Relaxed crystal structures

GaZrSe (P4/nmm), relaxed in r2SCAN:
{"group": "P4/nmm", "origin": 2, "cell": {"a": 3.683, "c": 8.579}, "sites": [["Ga", "2a", 0.75, 0.25, 0], ["Zr", "2c", 0.25, 0.25, 0.2717], ["Se", "2c", 0.25, 0.25, 0.6208]]}

GaZr2SbTe2 (P-4m2), relaxed in r2SCAN:
{"group": "P-4m2", "cell": {"a": 3.991, "c": 8.741}, "sites": [["Ga", "1a", 0, 0, 0], ["Sb", "1b", 0.5, 0.5, 0], ["Zr", "2g", 0, 0.5, 0.2562], ["Te", "2g", 0, 0.5, 0.6215]]}

GaZrCl (P4/nmm), relaxed in r2SCAN:
{"group": "P4/nmm", "origin": 2, "cell": {"a": 3.557, "c": 9.482}, "sites": [["Ga", "2a", 0.75, 0.25, 0], ["Zr", "2c", 0.25, 0.25, 0.2335], ["Cl", "2c", 0.25, 0.25, 0.6454]]}

GaZr2AsS2 (P-4m2), relaxed in r2SCAN:
{"group": "P-4m2", "cell": {"a": 3.643, "c": 8.054}, "sites": [["Ga", "1a", 0, 0, 0], ["As", "1b", 0.5, 0.5, 0], ["Zr", "2g", 0, 0.5, 0.2757], ["S", "2g", 0, 0.5, 0.622]]}

GaZr2SbSe2 (P-4m2), relaxed in r2SCAN:
{"group": "P-4m2", "cell": {"a": 3.837, "c": 8.395}, "sites": [["Ga", "1a", 0, 0, 0], ["Sb", "1b", 0.5, 0.5, 0], ["Zr", "2g", 0, 0.5, 0.2728], ["Se", "2g", 0, 0.5, 0.6206]]}

Zr2GaBi2Sb (P-4m2), relaxed in r2SCAN:
{"group": "P-4m2", "cell": {"a": 4.005, "c": 8.873}, "sites": [["Ga", "1a", 0, 0, 0], ["Sb", "1b", 0.5, 0.5, 0], ["Zr", "2g", 0, 0.5, 0.2531], ["Bi", "2g", 0, 0.5, 0.6188]]}

GaZr2CS2 (P-3m1), relaxed in r2SCAN:
{"group": "P-3m1", "cell": {"a": 3.486, "c": 9.886}, "sites": [["C", "1a", 0, 0, 0], ["Zr", "2d", "1/3", "2/3", 0.1281], ["S", "2d", "1/3", "2/3", 0.702], ["Ga", "1b", 0, 0, 0.5]]}

GaZr4C2S4 (P2/m), relaxed in r2SCAN:
{"group": "P2/m", "cell": {"a": 5.977, "b": 3.465, "c": 9.081, "beta": 90.76}, "sites": [["C", "1a", 0, 0, 0], ["C", "1e", 0.5, 0.5, 0], ["Zr", "2m", 0.3378, 0, 0.1391], ["Zr", "2n", 0.8352, 0.5, 0.1396], ["S", "2m", 0.3235, 0, 0.6779], ["S", "2n", 0.8319, 0.5, 0.6692], ["Ga", "1c", 0, 0, 0.5]]}

GaZr4P2Te4 (P2/m), relaxed in r2SCAN:
{"group": "P2/m", "cell": {"a": 6.708, "b": 3.896, "c": 10.542, "beta": 89.77}, "sites": [["P", "1a", 0, 0, 0], ["P", "1e", 0.5, 0.5, 0], ["Zr", "2m", 0.333, 0, 0.1289], ["Zr", "2n", 0.8314, 0.5, 0.1342], ["Te", "2m", 0.337, 0, 0.6869], ["Te", "2n", 0.8318, 0.5, 0.6876], ["Ga", "1c", 0, 0, 0.5]]}

GaZr4P2Se4 (P2/m), relaxed in r2SCAN:
{"group": "P2/m", "cell": {"a": 6.501, "b": 3.774, "c": 10.113, "beta": 90.13}, "sites": [["P", "1a", 0, 0, 0], ["P", "1e", 0.5, 0.5, 0], ["Zr", "2m", 0.3355, 0, 0.1422], ["Zr", "2n", 0.8329, 0.5, 0.1464], ["Se", "2m", 0.3318, 0, 0.6904], ["Se", "2n", 0.8314, 0.5, 0.6896], ["Ga", "1c", 0, 0, 0.5]]}

GaZr4P2Te4 (Pmma), relaxed in r2SCAN:
{"group": "Pmma", "cell": {"a": 21.829, "b": 3.872, "c": 6.699}, "sites": [["P", "2a", 0, 0, 0], ["P", "2d", 0, 0.5, 0.5], ["Zr", "4i", 0.063, 0, 0.3333], ["Zr", "4j", 0.0648, 0.5, 0.8336], ["Te", "4i", 0.1513, 0, 0.6653], ["Te", "4j", 0.1515, 0.5, 0.169], ["Ga", "2e", 0.25, 0, -0.0038]]}

GaZr4P2Te4 (P2/m), relaxed in r2SCAN:
{"group": "P2/m", "cell": {"a": 6.705, "b": 3.863, "c": 21.791, "beta": 90.8}, "sites": [["Ga", "2m", -0.1901, 0, 0.029], ["Te", "2m", 0.4794, 0, 0.1151], ["Te", "2n", 0.9858, 0.5, 0.1152], ["Zr", "2m", 0.8162, 0, 0.2042], ["Zr", "2n", 0.3241, 0.5, 0.2036], ["P", "2m", 0.1561, 0, 0.2671], ["P", "2n", 0.6559, 0.5, 0.2683], ["Zr", "2m", 0.4911, 0, 0.3329], ["Zr", "2n", 0.9928, 0.5, 0.3324], ["Te", "2m", 0.8296, 0, 0.4188], ["Te", "2n", 0.3288, 0.5, 0.4191]]}

GaZr4Si2Te4 (P2/m), no spin, relaxed in r2SCAN:
{"group": "P2/m", "cell": {"a": 6.787, "b": 3.914, "c": 21.545, "beta": 90.84}, "sites": [["Ga", "2m", -0.1908, 0, 0.0259], ["Te", "2m", 0.4812, 0, 0.1123], ["Te", "2n", 0.9865, 0.5, 0.1124], ["Zr", "2m", 0.8179, 0, 0.2006], ["Zr", "2n", 0.3262, 0.5, 0.1998], ["Si", "2m", 0.1578, 0, 0.2679], ["Si", "2n", 0.6585, 0.5, 0.2692], ["Zr", "2m", 0.4938, 0, 0.3391], ["Zr", "2n", 0.9956, 0.5, 0.3389], ["Te", "2m", 0.8317, 0, 0.4232], ["Te", "2n", 0.3315, 0.5, 0.4236]]}
